Relaxed structures: amorphous SiO2/HfO2 with an oxide layer of 75% Ag and 25% Ge

Each slab has the added oxide between SiO2 below and HfO2 above. Learned potentials melted, quenched and relaxed it. DFT then relaxed only its middle, for up to 12 steps.

A slab (Ag6Ge2Hf24O103Si24), relaxed in r2SCAN:
159
Lattice="10.5 0 0 0 10.5 0 0 0 29" pbc="T T F"
O 1.71 0.561 5.375
O 2.025 3.406 5.502
O 8.828 3.955 5.814
O 2.77 6.049 5.765
O 9.518 6.581 5.755
O 10.242 9.147 5.849
O 4.935 7.755 5.878
O 2.35 8.626 5.883
Si 1.447 2 6.096
O 10.325 1.927 6.219
Si 1.227 9.735 6.218
O 7.623 1.511 6.323
Si 3.375 7.465 6.333
O 7.717 8.217 6.429
Si 2.111 4.739 6.479
Si 9.323 7.994 6.537
Si 8.882 2.516 6.59
Si 9.522 5.212 6.597
Si 6.15 8.318 6.849
O 5.924 9.937 6.942
O 0.576 4.932 6.977
Si 6.875 0.625 7.49
O 2.175 1.933 7.553
O 3.033 4.495 7.774
O 1.116 10.161 7.808
O 8.635 5.38 7.965
O 3.365 7.484 7.958
O 9.944 7.774 8.043
O 8.842 2.826 8.188
O 5.944 7.46 8.229
O 8.086 10.448 8.335
O 5.98 1.523 8.482
Si 1.67 0.915 8.705
Si 8.258 4.146 8.94
Si 4.543 7.228 9.048
O 6.67 3.954 9.163
Si 3.36 4.435 9.341
O 2.885 0.316 9.609
Si 5.787 2.691 9.561
Si 10.306 7.961 9.605
O 4.261 3.129 9.668
O 4.233 5.768 9.703
O 0.833 1.82 9.776
Si 8.459 10.306 9.941
O 9.816 9.448 10.017
O 2.02 4.18 10.201
O 1.357 7.921 10.151
O 4.619 8.312 10.217
O 8.688 3.884 10.487
O 9.581 6.819 10.528
O 8.713 1.216 10.663
O 7.379 9.451 10.831
O 6.414 2.307 10.998
Si 1.384 2.868 10.953
Si 2.836 0.423 11.23
Si 8.047 2.568 11.25
O 2.626 1.97 11.662
Si 1.629 8.367 11.715
Si 4.462 8.705 11.764
O 1.628 9.992 11.796
O 4.212 10.318 11.843
O 0.303 3.208 12.043
Si 9.638 6.808 12.172
O 3.111 7.929 12.266
Si 7.335 8.857 12.349
O 8.274 7.572 12.627
O 0.439 7.735 12.611
O 5.792 8.375 12.616
O 8.049 2.774 12.811
O 9.742 5.419 12.937
Ag 4.259 3.172 12.98
O 2.245 4.543 13.099
O 7.785 10.012 13.392
Ge 0.572 4.341 13.56
O 10.234 2.997 14.518
Ag 3.514 5.332 14.508
Hf 8.185 3.035 14.676
O 5.97 3.19 14.929
Ge 8.709 10.166 14.873
O 10.438 10.287 14.866
O 0.717 5.314 15.187
O 8.424 1.3 15.523
Ag 0.31 7.55 15.546
O 5.227 5.748 15.586
Ag 6.463 7.638 15.631
Ag 3.902 2.639 15.738
O 7.792 4.758 15.683
Si 6.14 4.494 15.948
Hf 0.305 1.567 15.991
O 8.023 9.204 16.145
O 1.853 2.905 16.29
O 1.957 0.392 16.608
Hf 1.049 4.619 17.062
O 9.742 3.182 17.195
Ag 4.314 0.077 17.51
O 6.291 3.875 17.461
O 2.575 5.778 17.491
O 7.019 6.424 17.561
O 9.986 0.648 17.698
O 6.442 1.161 17.707
O 9.949 5.791 17.722
O 0.163 8.399 17.798
Hf 8.194 4.815 17.868
Hf 7.738 10.14 18.038
Hf 1.317 9.934 18.146
O 6.033 9.065 18.228
O 2.897 8.778 18.514
O 1.152 3.353 18.985
Hf 9.828 2.193 19.116
Hf 6.15 2.476 19.134
Hf 2.948 6.912 19.054
O 4.405 3.546 19.169
Hf 9.857 7.213 19.187
Hf 6.542 7.417 19.169
O 8.325 8.586 19.235
O 8.114 3.355 19.278
Hf 2.92 2.374 19.353
O 4.776 6.427 19.65
O 1.26 0.806 19.659
O 8.252 0.841 19.667
O 4.556 1.056 19.683
O 8.206 6.021 19.696
O 1.147 6.366 19.761
O 2.924 2.123 21.332
O 6.424 2.131 21.338
O 9.918 2.127 21.326
O 2.932 7.372 21.328
O 6.439 7.378 21.332
O 9.923 7.373 21.323
O 2.929 4.844 21.528
O 9.928 4.845 21.524
O 6.428 4.851 21.535
O 2.931 10.096 21.52
O 6.429 10.1 21.527
O 9.925 10.1 21.517
Hf 1.177 0.712 21.805
Hf 4.679 0.715 21.818
Hf 8.177 0.719 21.812
Hf 1.178 5.958 21.81
Hf 4.679 5.963 21.817
Hf 8.181 5.966 21.814
Hf 2.924 3.373 22.92
Hf 6.426 3.38 22.924
Hf 9.924 3.374 22.916
Hf 2.93 8.626 22.91
Hf 6.434 8.628 22.916
Hf 9.929 8.627 22.906
O 1.169 2.078 23.281
O 4.672 2.081 23.294
O 8.177 2.085 23.29
O 1.176 4.521 23.344
O 4.673 4.524 23.348
O 8.178 4.529 23.345
O 1.178 7.33 23.276
O 4.684 7.331 23.287
O 8.188 7.335 23.289
O 1.18 9.772 23.331
O 4.679 9.772 23.34
O 8.182 9.778 23.338

A slab (Ag6Ge2Hf24O103Si24), relaxed in r2SCAN:
159
Lattice="10.5 0 0 0 10.5 0 0 0 29" pbc="T T F"
O 8.546 9.016 5.295
O 9.991 1.163 5.492
O 8.214 6.169 5.525
O 1.482 3.083 5.921
O 9.409 3.753 5.938
Si 9.007 10.452 6.047
O 6.736 4.058 6.121
Si 7.879 7.685 6.059
O 2.165 5.665 6.204
O 6.249 7.796 6.214
O 7.59 0.715 6.264
Si 10.462 2.546 6.282
Si 8.198 4.75 6.368
O 4.088 3.887 6.542
O 3.49 7.952 6.508
Si 2.477 4.132 6.689
O 5.176 10.099 6.73
Si 4.969 8.501 6.952
Si 2.273 7.023 7.103
Si 5.566 3.624 7.17
O 0.841 7.789 7.152
Si 6.334 0.602 7.282
O 9.816 9.944 7.372
O 5.664 2.043 7.482
O 8.616 7.689 7.497
O 10.492 2.224 7.864
Si 10.016 8.405 7.873
O 8.33 4.993 7.985
O 2.137 4.033 8.274
O 4.992 8.235 8.541
O 6.987 0.029 8.647
O 5.89 4.426 8.569
O 2.608 6.528 8.627
Si 7.31 4.896 9.249
O 1.293 0.747 9.44
Si 0.045 1.777 9.383
Si 2.513 5.115 9.408
O 10.294 8.052 9.429
O 9.119 1.133 9.693
O 2.717 9.031 9.752
Si 7.829 0.245 10.028
O 3.829 4.41 10.035
Si 4.277 8.572 9.964
O 7.641 6.307 10.078
O 0.217 2.956 10.463
O 8.348 9.291 10.468
Si 1.837 10.17 10.502
O 1.423 5.226 10.612
O 4.962 9.934 10.593
O 7.267 4.095 10.701
Si 9.783 8.66 10.831
O 4.319 7.263 10.95
O 0.541 9.602 11.28
O 7.211 0.914 11.387
O 4.716 2.158 11.386
Si 3.925 3.591 11.437
Si 1.062 3.879 11.478
Si 7.495 5.536 11.536
O 2.761 0.382 11.612
Si 4.386 0.556 11.655
O 2.438 3.15 11.882
O 9.537 7.838 12.223
Si 4.737 6.425 12.314
O 6.372 6.384 12.333
O 4.413 4.81 12.403
O 8.827 2.604 12.69
O 8.567 5.254 12.672
Si 8.031 1.215 12.787
O 0.348 4.193 12.872
O 9.104 0.018 13.023
O 4.804 0.062 13.115
Si 9.316 3.99 13.363
O 4.283 7.192 13.638
Ge 9.511 8.928 13.627
Ag 2.368 7.962 13.974
O 7.059 1.305 14.062
Ag 6.495 7.761 14.375
Ag 1.961 0.274 14.539
O 0.56 9.071 14.481
Hf 5.415 0.689 14.858
O 9.11 4.012 14.937
O 3.521 1.705 14.96
O 8.581 8.444 15.003
O 5.694 9.504 15.89
O 0.243 6.722 16.133
O 5.535 2.098 16.422
Ag 3.384 8.94 16.414
Ge 3.746 2.276 16.619
Hf 10.259 8.605 16.56
Hf 9.248 3.963 16.91
O 0.692 4.005 17.107
O 1.268 9.815 17.07
O 3.347 3.779 17.334
O 7.121 4.341 17.386
O 8.708 2.188 17.541
O 2.753 7.003 17.54
Hf 6.799 9.031 17.521
O 8.761 9.688 17.456
O 3.372 0.882 17.613
Hf 1.026 5.888 17.719
O 7.759 7.204 17.698
Hf 6.72 2.428 18.113
O 6.618 0.339 18.285
Hf 6.338 5.867 18.385
O 5.328 7.845 18.404
O 9.638 5.355 18.537
O 0.093 7.768 18.502
Hf 1.869 0.211 18.8
O 0.043 0.745 19.188
O 5.177 2.882 19.222
Hf 8.662 0.346 19.276
Hf 3.538 7.262 19.3
Hf 3.459 3.783 19.389
O 4.667 5.527 19.371
Hf 8.963 7.136 19.407
Ag 4.829 0.367 19.663
Ag 10.29 3.183 19.67
O 2.175 5.562 19.729
O 2.325 2.114 19.829
O 7.886 8.961 19.812
O 2.519 9.055 19.787
O 7.688 1.993 19.914
O 7.462 5.754 19.919
O 3.641 0.283 21.519
O 8.893 0.285 21.528
O 3.639 3.787 21.521
O 8.89 3.788 21.528
O 3.641 7.286 21.52
O 8.892 7.284 21.527
O 1.113 0.29 21.719
O 6.365 0.292 21.719
O 1.111 3.79 21.716
O 6.364 3.791 21.719
O 1.114 7.289 21.718
O 6.366 7.291 21.721
Hf 2.227 2.041 22.004
Hf 7.479 2.041 22.011
Hf 2.228 5.54 22.004
Hf 7.48 5.541 22.013
Hf 2.229 9.04 22.005
Hf 7.481 9.041 22.012
Hf 4.892 0.289 23.105
Hf 10.145 0.289 23.111
Hf 4.892 3.79 23.105
Hf 10.145 3.789 23.11
Hf 4.892 7.29 23.106
Hf 10.145 7.289 23.11
O 0.79 2.041 23.532
O 3.597 2.038 23.475
O 6.038 2.04 23.532
O 8.849 2.041 23.484
O 0.792 5.539 23.531
O 3.599 5.541 23.476
O 6.039 5.54 23.533
O 8.85 5.541 23.486
O 0.791 9.041 23.531
O 3.599 9.038 23.477
O 6.039 9.042 23.532
O 8.851 9.037 23.485

A slab (Ag6Ge2Hf24O103Si24), relaxed in r2SCAN:
159
Lattice="10.5 0 0 0 10.5 0 0 0 29" pbc="T T F"
O 1.194 2.421 5.4
O 9.444 0.815 5.759
O 3.773 2.955 5.825
O 1.853 4.984 5.782
O 1.628 7.661 5.878
O 5.391 8.342 6.034
Si 2.246 3.444 6.117
O 3.962 6.274 6.104
O 7.312 9.922 6.058
O 5.031 0.62 6.174
Si 0.433 1.247 6.221
O 1.341 10.381 6.178
O 9.752 8.802 6.348
Si 2.404 6.354 6.473
O 6.418 5.698 6.605
Si 0.856 8.887 6.616
Si 5.823 9.786 6.647
Si 8.786 10.09 6.611
Si 4.861 2.137 6.732
O 6.269 3.005 6.744
Si 5.295 6.881 6.747
Si 6.443 4.4 7.597
O 0.125 1.775 7.725
O 2.088 3.343 7.716
O 2.34 6.485 8.102
O 1.108 8.76 8.213
O 8.699 10.322 8.226
O 4.353 1.982 8.283
O 5.27 7.155 8.349
O 5.719 9.681 8.276
O 5.158 4.375 8.592
O 7.704 4.504 8.628
Si 0.986 2.712 8.705
Si 1.553 7.498 9.115
Si 5.941 8.342 9.205
Si 4.568 3.103 9.408
O 0.121 3.906 9.352
O 7.516 8.309 9.561
Si 8.316 9.752 9.678
O 0.389 6.587 9.776
O 1.493 1.728 9.868
O 3.25 3.742 10.061
O 7.284 0.307 10.35
Si 7.801 4.36 10.308
O 2.49 8.08 10.269
Si 0.172 5.123 10.412
O 5.032 8.677 10.49
O 9.662 9.532 10.526
O 5.451 2.348 10.55
O 7.99 2.786 10.67
O 3.174 0.085 10.967
O 9.121 5.114 10.959
Si 3.552 9.008 11.048
Si 6.85 1.683 11.05
O 6.517 4.872 11.195
Si 1.989 1.145 11.285
O 1.348 4.782 11.517
Si 2.762 3.949 11.579
O 0.779 0.444 12.071
Si 10.155 9.761 12.066
O 2.507 2.443 12.167
O 4.011 4.65 12.348
Si 5.576 5.23 12.513
O 5.564 6.842 12.511
O 3.54 8.593 12.596
O 6.756 1.409 12.653
O 0.169 8.434 12.768
O 8.823 10.302 12.819
Ag 9.435 4.381 13.44
Si 4.705 7.868 13.46
Si 7.977 0.892 13.626
O 6.065 4.644 13.948
Ag 9.035 7.556 13.95
O 8.857 2.158 14.082
O 5.665 8.968 14.121
Ag 4.252 3.023 14.346
O 3.956 6.937 14.534
O 0.156 6.043 14.62
Ag 1.223 8.443 14.687
O 7.579 0.303 15.105
O 2.811 1.689 15.315
O 7.466 7.215 15.416
O 0.466 3.456 15.519
O 8.321 4.145 15.692
Hf 6.725 9.006 15.819
Hf 6.849 5.385 15.855
Ge 0.565 5.162 16.002
Hf 8.575 2.25 16.122
Ge 1.395 2.086 16.189
Hf 3.586 6.966 16.468
O 10.318 1.281 16.721
O 2.219 5.34 16.675
O 5.029 5.335 16.743
O 2.091 8.262 16.673
O 5.043 8.415 16.805
O 6.767 1.992 17.027
Ag 4.404 2.782 17.055
O 10.396 5.444 17.624
O 7.23 9.145 17.805
O 1.805 2.339 17.864
O 7.298 5.393 17.886
O 10.246 8.955 17.851
O 8.869 3.027 18.326
O 3.618 6.711 18.535
Hf 1.621 8.829 18.557
O 3.443 9.697 18.684
Hf 2.01 5.253 18.783
Hf 5.302 5.363 18.848
Hf 5.244 8.944 18.845
Hf 0.031 1.859 18.91
O 3.64 4.151 18.929
Hf 7.171 1.871 18.954
Hf 8.987 5.26 19.012
Hf 8.82 9.028 19.073
O 8.777 0.629 19.16
Ag 3.494 1.458 19.248
O 0.974 0.146 19.506
O 6.061 0.223 19.506
O 6.321 3.631 19.541
O 1.228 7.071 19.497
O 8.744 7.087 19.455
O 5.968 7.183 19.536
O 0.672 3.8 19.562
O 4.78 1.914 21.132
O 10.03 1.916 21.13
O 4.778 5.417 21.131
O 10.028 5.417 21.129
O 4.778 8.915 21.129
O 10.029 8.918 21.128
O 2.058 1.909 21.326
O 7.307 1.91 21.327
O 2.057 5.407 21.326
O 7.307 5.408 21.328
O 2.057 8.909 21.326
O 7.307 8.909 21.325
Hf 0.944 0.159 21.615
Hf 6.194 0.158 21.614
Hf 0.945 3.659 21.614
Hf 6.194 3.66 21.615
Hf 0.945 7.159 21.612
Hf 6.194 7.159 21.614
Hf 3.53 1.908 22.716
Hf 8.781 1.909 22.716
Hf 3.529 5.408 22.715
Hf 8.781 5.409 22.714
Hf 3.53 8.907 22.714
Hf 8.78 8.909 22.715
O 2.385 0.158 23.14
O 4.826 0.16 23.086
O 7.635 0.159 23.139
O 10.076 0.164 23.088
O 2.384 3.657 23.141
O 4.825 3.663 23.087
O 7.635 3.659 23.143
O 10.076 3.664 23.084
O 2.385 7.157 23.138
O 4.825 7.163 23.087
O 7.636 7.158 23.14
O 10.076 7.164 23.085

A slab (Ag6Ge2Hf24O103Si24), relaxed in r2SCAN:
159
Lattice="10.5 0 0 0 10.5 0 0 0 29" pbc="T T F"
O 4.05 3.231 5.42
O 6.595 4.036 5.492
O 1.349 4.02 5.672
O 7.47 6.649 5.683
O 6.12 1.372 5.829
O 5.039 7.69 5.838
O 3.249 5.728 5.902
Si 5.555 2.891 6.004
O 6.96 9.418 6.039
O 9.084 4.483 6.091
Si 2.902 4.169 6.152
Si 7.578 5.099 6.257
Si 6.583 7.89 6.319
O 8.576 0.774 6.511
Si 0.034 3.964 6.657
Si 3.808 7.034 6.667
Si 7.029 0.372 6.765
O 2.605 8.134 6.776
O 0.008 2.388 7.044
O 0.534 10.145 7.008
Si 9.966 0.881 7.321
O 5.448 2.96 7.611
O 2.979 3.756 7.744
Si 1.488 8.949 7.662
O 0.316 5.029 7.848
O 6.995 5.216 7.792
O 6.71 7.757 7.943
O 4.504 6.445 8.041
O 0.514 7.755 8.218
O 6.599 0.377 8.39
Si 6.077 6.374 8.51
Si 4.164 3.02 8.568
O 2.411 9.719 8.748
O 9.461 0.794 8.851
Si 0.559 6.25 8.859
O 3.743 1.508 8.976
Si 2.62 0.546 9.66
O 1.902 6.078 9.814
O 9.779 6.227 9.835
Si 6.434 10.053 9.755
O 4.589 3.838 9.871
O 5.126 9.058 9.946
O 1.228 1.325 10.03
O 6.101 5.989 10.081
O 7.798 9.333 10.191
Si 10.114 1.152 10.291
O 7.178 3.602 10.54
Si 5.831 4.487 10.673
O 9.582 2.593 10.827
O 5.856 0.535 10.98
O 3.184 0.079 11.097
Si 4.64 9.908 11.3
O 9.818 10.434 11.328
Si 2.187 6.065 11.45
Si 9.742 6.342 11.448
Si 8.449 3.542 11.546
Si 8.652 9.293 11.574
O 9.171 7.793 11.826
O 8.898 5.054 11.906
O 2.738 4.601 11.994
O 0.716 6.253 12.098
O 3.244 7.094 12.075
O 5.378 4.492 12.216
Ag 1.447 2.485 12.508
O 4.744 9.258 12.722
O 7.733 9.658 12.837
O 7.998 2.902 12.945
Si 3.99 4.415 13.052
Ag 6.34 1.185 13.191
O 3.677 2.95 13.692
Hf 4.27 7.618 13.78
O 10.405 3.066 13.932
O 6.218 7.394 14.029
O 4.164 5.476 14.26
Ge 7.304 8.732 14.329
Si 8.857 3.015 14.38
O 8.832 8.301 14.996
O 2.784 0.983 15.093
Si 3.898 2.177 15.145
O 3.17 8.647 15.061
O 5.411 1.711 15.2
O 8.396 1.704 15.173
O 8.469 4.372 15.18
O 6.414 9.854 15.271
Ag 0.831 3.112 15.791
Ge 2.686 9.988 16.014
Hf 6.993 0.945 16.377
O 3.693 3.227 16.381
O 10.335 6.525 16.39
Hf 4.97 4.97 16.478
Ag 1.839 6.268 16.477
O 3.864 6.444 16.734
O 1.067 9.716 16.676
Hf 9.721 8.524 16.757
Hf 8.738 5.374 16.866
O 6.661 5.822 17.045
O 8.642 10.265 17.066
O 6.813 2.878 17.237
O 3.357 10.436 17.597
O 1.411 2.754 17.719
O 8.42 7.282 17.756
O 6.375 0.023 18.181
O 9.571 4.301 18.303
O 4.747 4.428 18.438
Hf 3.208 3.093 18.654
O 10.198 9.091 18.79
Hf 1.288 10.35 18.771
Ag 3.032 6.838 18.911
Hf 6.733 6.988 18.904
O 5.129 8.185 18.955
O 10.18 1.182 19.14
Hf 6.381 3.179 19.09
Hf 8.453 10.382 19.089
O 4.782 1.859 19.184
Hf 4.664 10.132 19.152
Hf 0.251 3.117 19.337
Ag 0.055 6.729 19.315
O 2 4.527 19.545
O 7.148 5.088 19.629
O 2.429 8.969 19.617
O 2.188 1.555 19.694
O 7.626 1.677 19.702
O 7.627 8.619 19.713
O 3.747 3.306 21.273
O 8.996 3.308 21.268
O 3.744 6.804 21.267
O 8.994 6.806 21.261
O 3.749 10.31 21.272
O 8.998 10.311 21.266
O 1.217 3.307 21.467
O 6.466 3.304 21.466
O 1.213 6.807 21.456
O 6.464 6.806 21.456
O 1.219 10.309 21.466
O 6.466 10.305 21.463
Hf 7.58 5.056 21.745
Hf 2.33 8.556 21.748
Hf 7.58 8.556 21.743
Hf 2.333 1.559 21.757
Hf 7.582 1.556 21.75
Hf 2.33 5.059 21.751
Hf 10.241 6.806 22.848
Hf 4.994 3.305 22.858
Hf 10.242 3.307 22.856
Hf 4.993 6.804 22.851
Hf 4.995 10.303 22.858
Hf 10.244 10.306 22.854
O 3.696 1.559 23.237
O 8.945 1.559 23.228
O 3.695 5.059 23.228
O 8.943 5.062 23.224
O 3.696 8.555 23.223
O 8.945 8.557 23.218
O 0.887 1.557 23.281
O 6.139 1.553 23.277
O 0.886 5.059 23.275
O 6.138 5.057 23.273
O 0.888 8.554 23.273
O 6.14 8.552 23.273

A slab (Ag6Ge2Hf24O103Si24), relaxed in r2SCAN:
159
Lattice="10.5 0 0 0 10.5 0 0 0 29" pbc="T T F"
O 5.556 5.339 5.414
O 2.915 6.08 5.441
O 4.749 7.971 5.535
O 3.831 10.454 5.454
O 6.627 9.704 5.558
O 1.243 9.675 5.689
Si 4.431 6.442 5.92
O 7.293 3.114 5.967
O 9.223 9.119 5.957
Si 5.069 9.499 5.994
O 1.045 4.351 6.075
O 0.517 7.113 6.073
Si 2.395 0.167 6.252
O 1.891 1.73 6.307
Si 1.555 5.878 6.331
O 9.864 2.401 6.378
Si 6.113 4.17 6.413
Si 0.204 8.68 6.465
Si 7.862 9.688 6.635
Si 0.844 2.901 6.811
Si 8.362 2.306 6.944
O 4.822 3.277 6.885
O 8.015 0.734 7.123
O 4.457 6.346 7.534
O 5.171 9.845 7.593
O 2.683 10.059 7.739
O 6.718 4.893 7.752
O 7.599 8.615 7.85
O 1.917 5.953 7.912
O 0.293 8.938 8.072
O 8.348 3.036 8.415
O 0.941 3.118 8.425
Si 4.509 2.993 8.465
Si 3.371 5.82 8.597
Si 4.021 10.445 8.574
O 3.85 1.557 8.664
Si 7.117 3.914 8.995
O 3.652 4.265 9.014
O 5.882 2.949 9.34
Si 7.861 8.908 9.495
O 0.194 6.748 9.563
Si 0.289 8.368 9.551
Si 0.412 2.772 9.96
O 3.281 6.664 9.953
O 4.021 9.687 9.987
O 9.37 8.849 10.074
O 7.571 10.418 10.131
O 9.75 1.635 10.23
O 7.583 4.887 10.152
O 7.166 7.603 10.168
O 1.461 9.045 10.415
O 10.462 4.226 10.585
O 1.697 2.266 10.808
Si 0.003 5.824 10.873
Si 7.586 6.269 10.985
Si 8.616 0.794 11.114
Si 2.889 9.376 11.122
Si 2.876 6.561 11.525
O 9.114 6.289 11.588
O 1.29 6.198 11.79
O 7.712 1.908 11.925
O 2.828 0.199 12.023
O 3.215 8.074 12.04
O 6.45 6.112 12.101
Si 2.253 1.696 12.229
O 3.722 5.394 12.18
O 9.33 10.419 12.297
O 3.409 2.69 12.755
O 1.07 1.575 13.321
Si 7.68 2.53 13.43
O 7.705 4.175 13.352
Ag 0.158 4.063 13.464
Ge 3.53 4.258 13.521
Si 6.55 5.336 13.502
Hf 10.317 0.204 13.999
O 5.243 4.458 13.984
O 9.131 2.159 14.148
O 6.521 2.065 14.422
O 2.145 4.901 14.367
O 6.826 6.446 14.592
O 1.064 9.408 14.68
O 3.683 3.206 15.596
Ag 1.653 7.539 15.623
O 0.443 3.183 15.804
Hf 5.67 3.199 15.901
O 9.487 0.499 15.992
Ge 9.456 2.303 16.027
O 8.568 7.647 16.279
Hf 2.125 4.106 16.375
O 8.128 3.328 16.538
Hf 6.799 6.759 16.535
Ag 2.127 10.183 16.529
O 5.805 4.981 16.695
Ag 5.087 10.407 16.809
O 2.319 5.948 17.037
O 5.838 8.412 17.267
O 5.336 1.959 17.362
Ag 3.863 7.476 17.477
O 0.153 8.956 17.797
O 10.433 5.482 17.857
O 9.919 2.031 17.965
Hf 9.399 7.267 17.999
O 7.871 5.886 18.139
Hf 9.137 10.462 18.128
O 2.005 3.579 18.411
Hf 8.836 4.06 18.383
O 7.324 0.483 18.527
O 2.086 0.347 18.709
O 8.234 8.683 18.909
Ag 5.285 5.452 18.973
Hf 1.029 2.024 19.309
Hf 5.953 2.036 19.327
Hf 1.357 5.597 19.264
O 2.397 7.353 19.264
O 7.528 3.239 19.416
Hf 1.36 9.011 19.425
Hf 6.268 9.061 19.353
O 5.095 0.166 19.831
O 10.27 0.222 19.806
O 4.758 3.496 19.841
O 10.378 3.797 19.835
O 10.481 7.202 19.827
O 5.193 7.484 19.795
O 1.046 1.98 21.462
O 6.296 1.981 21.459
O 1.047 5.481 21.464
O 6.297 5.482 21.461
O 1.05 8.975 21.466
O 6.297 8.978 21.462
O 3.769 1.989 21.655
O 9.018 1.979 21.654
O 3.768 5.491 21.657
O 9.02 5.484 21.657
O 3.769 8.986 21.657
O 9.021 8.98 21.657
Hf 4.884 0.236 21.943
Hf 10.135 0.231 21.944
Hf 4.884 3.739 21.943
Hf 10.134 3.732 21.944
Hf 4.887 7.238 21.946
Hf 10.138 7.232 21.949
Hf 2.299 1.987 23.045
Hf 7.547 1.98 23.044
Hf 2.299 5.487 23.049
Hf 7.549 5.481 23.046
Hf 7.55 8.98 23.046
Hf 2.301 8.985 23.05
O 1.003 0.237 23.419
O 6.252 0.235 23.418
O 1.003 3.737 23.419
O 6.253 3.735 23.418
O 1.008 7.231 23.425
O 6.257 7.232 23.42
O 3.445 0.238 23.468
O 8.694 0.231 23.468
O 3.445 3.738 23.47
O 8.694 3.729 23.467
O 3.451 7.239 23.476
O 8.699 7.232 23.474

A slab (Ag6Ge2Hf24O103Si24), relaxed in r2SCAN:
159
Lattice="10.5 0 0 0 10.5 0 0 0 29" pbc="T T F"
O 7.792 6.409 5.473
O 9.318 0.576 5.587
O 6.5 4.325 5.626
O 5.131 6.697 5.581
O 0.735 9.336 5.611
O 4.4 3.028 5.663
O 9.634 3.344 5.757
O 1.735 3.892 5.848
O 7.236 1.981 5.912
O 2.828 7.731 5.87
Si 6.416 5.857 6.048
O 10.344 5.91 5.964
Si 8.843 1.992 6.247
Si 5.953 2.95 6.228
O 9.013 8.357 6.227
Si 9.833 9.723 6.323
Si 0.259 4.372 6.367
Si 9.035 6.769 6.429
Si 2.049 9.017 6.468
Si 3.193 3.701 6.576
O 2.794 10.474 6.576
Si 3.943 6.858 6.684
O 3.531 5.275 7.057
O 3.059 2.506 7.699
O 6.294 5.914 7.677
O 9.304 1.963 7.816
O 5.747 2.725 7.817
Si 2.815 0.906 7.928
O 4.352 7.884 7.92
O 9.842 10.011 7.923
O 0.318 4.396 7.995
O 8.743 6.346 8.001
O 1.593 8.544 7.951
Si 10.226 0.905 8.65
O 1.346 0.961 8.619
O 3.918 0.04 8.814
Si 7.461 5.685 8.779
O 7.516 4.09 9.096
Si 4.271 8.967 9.156
Si 6.299 3.041 9.286
Si 0.219 5.27 9.334
O 1.246 6.485 9.379
Si 1.558 8.088 9.502
O 5.725 9.058 9.834
O 6.915 1.778 10.075
O 5.04 3.612 10.121
O 3.045 8.39 10.085
O 9.77 0.696 10.156
O 7.165 6.337 10.22
O 0.417 8.778 10.398
O 9.937 4.801 10.547
O 8.309 9.05 10.686
Si 9.746 9.767 10.947
Si 6.738 9.096 11.097
Si 7.008 1.613 11.694
Si 4.893 3.779 11.745
Si 6.744 6.27 11.842
O 6.548 0.033 11.909
O 5.446 5.277 12.04
O 6.319 7.859 12.047
O 8.49 1.897 12.25
O 3.347 3.543 12.162
O 0.794 2.033 12.419
O 5.909 2.62 12.364
O 9.957 10.228 12.474
Ag 9.761 4.784 12.885
O 7.87 5.897 12.895
Si 9.89 1.315 12.964
Ge 2.116 2.865 13.262
O 1.234 4.227 13.954
Ag 6.348 9.861 14.023
O 3.018 1.896 14.367
O 9.723 1.506 14.52
Ag 8.047 7.343 14.844
Ag 7.733 4.41 15.051
O 1.067 6.406 15.294
Ag 7.789 1.381 15.466
Si 0.973 4.783 15.513
O 6.179 8.397 15.519
Ag 0.942 0.833 15.793
O 5.637 3.468 15.927
O 9.772 8.438 15.924
O 1.957 8.915 15.92
O 5.663 0.625 15.964
Hf 4.252 1.968 15.973
O 9.981 4.416 16.005
Si 0.771 7.828 16.034
O 2.226 4.118 16.358
Hf 6.063 9.315 17.192
O 3.408 0.617 17.303
O 7.823 10.422 17.502
O 0.268 2.287 17.645
O 7.706 5.095 17.562
O 7.7 2.566 17.73
O 0.817 7.537 17.672
O 7.596 7.923 17.75
O 4.039 3.043 17.842
O 4.261 8.37 17.782
Hf 6.11 3.867 17.862
Hf 2.428 9.337 17.943
O 0.564 10.158 17.881
Hf 9.42 3.863 18.019
Hf 9.299 9.142 17.983
Ge 2.401 3.989 18.192
O 0.762 4.676 18.427
O 2.933 5.533 18.865
O 5.687 5.564 18.934
O 5.705 0.265 18.961
Hf 7.56 1.214 19.226
Hf 4.044 1.387 19.238
Hf 7.558 6.555 19.169
Hf 0.5 1.216 19.269
Hf 0.625 6.468 19.342
Hf 4.26 6.989 19.286
O 9.296 5.467 19.425
O 9.257 0.111 19.538
O 2.43 0.197 19.562
O 2.294 2.8 19.601
O 9.489 7.925 19.64
O 5.915 2.742 19.664
O 2.37 7.976 19.683
O 9.355 2.679 19.756
O 5.987 7.948 19.8
O 0.637 1.576 21.372
O 4.134 1.577 21.372
O 7.635 1.578 21.373
O 0.637 6.828 21.364
O 4.137 6.829 21.363
O 7.638 6.829 21.365
O 0.637 4.103 21.562
O 4.134 4.103 21.559
O 7.635 4.104 21.561
O 0.636 9.355 21.561
O 4.142 9.356 21.56
O 7.64 9.357 21.558
Hf 2.389 8.24 21.844
Hf 5.89 8.24 21.845
Hf 9.387 8.239 21.847
Hf 2.385 2.986 21.854
Hf 5.884 2.989 21.851
Hf 9.385 2.988 21.853
Hf 0.638 5.575 22.949
Hf 4.136 5.576 22.947
Hf 7.637 5.576 22.949
Hf 0.637 0.323 22.955
Hf 4.139 0.323 22.954
Hf 7.639 0.324 22.955
O 2.385 1.616 23.33
O 5.882 1.62 23.327
O 9.389 1.619 23.327
O 2.385 6.869 23.317
O 5.887 6.871 23.319
O 9.389 6.869 23.321
O 2.387 4.426 23.378
O 5.884 4.43 23.373
O 9.386 4.428 23.376
O 2.39 9.674 23.374
O 5.892 9.677 23.376
O 9.385 9.675 23.379
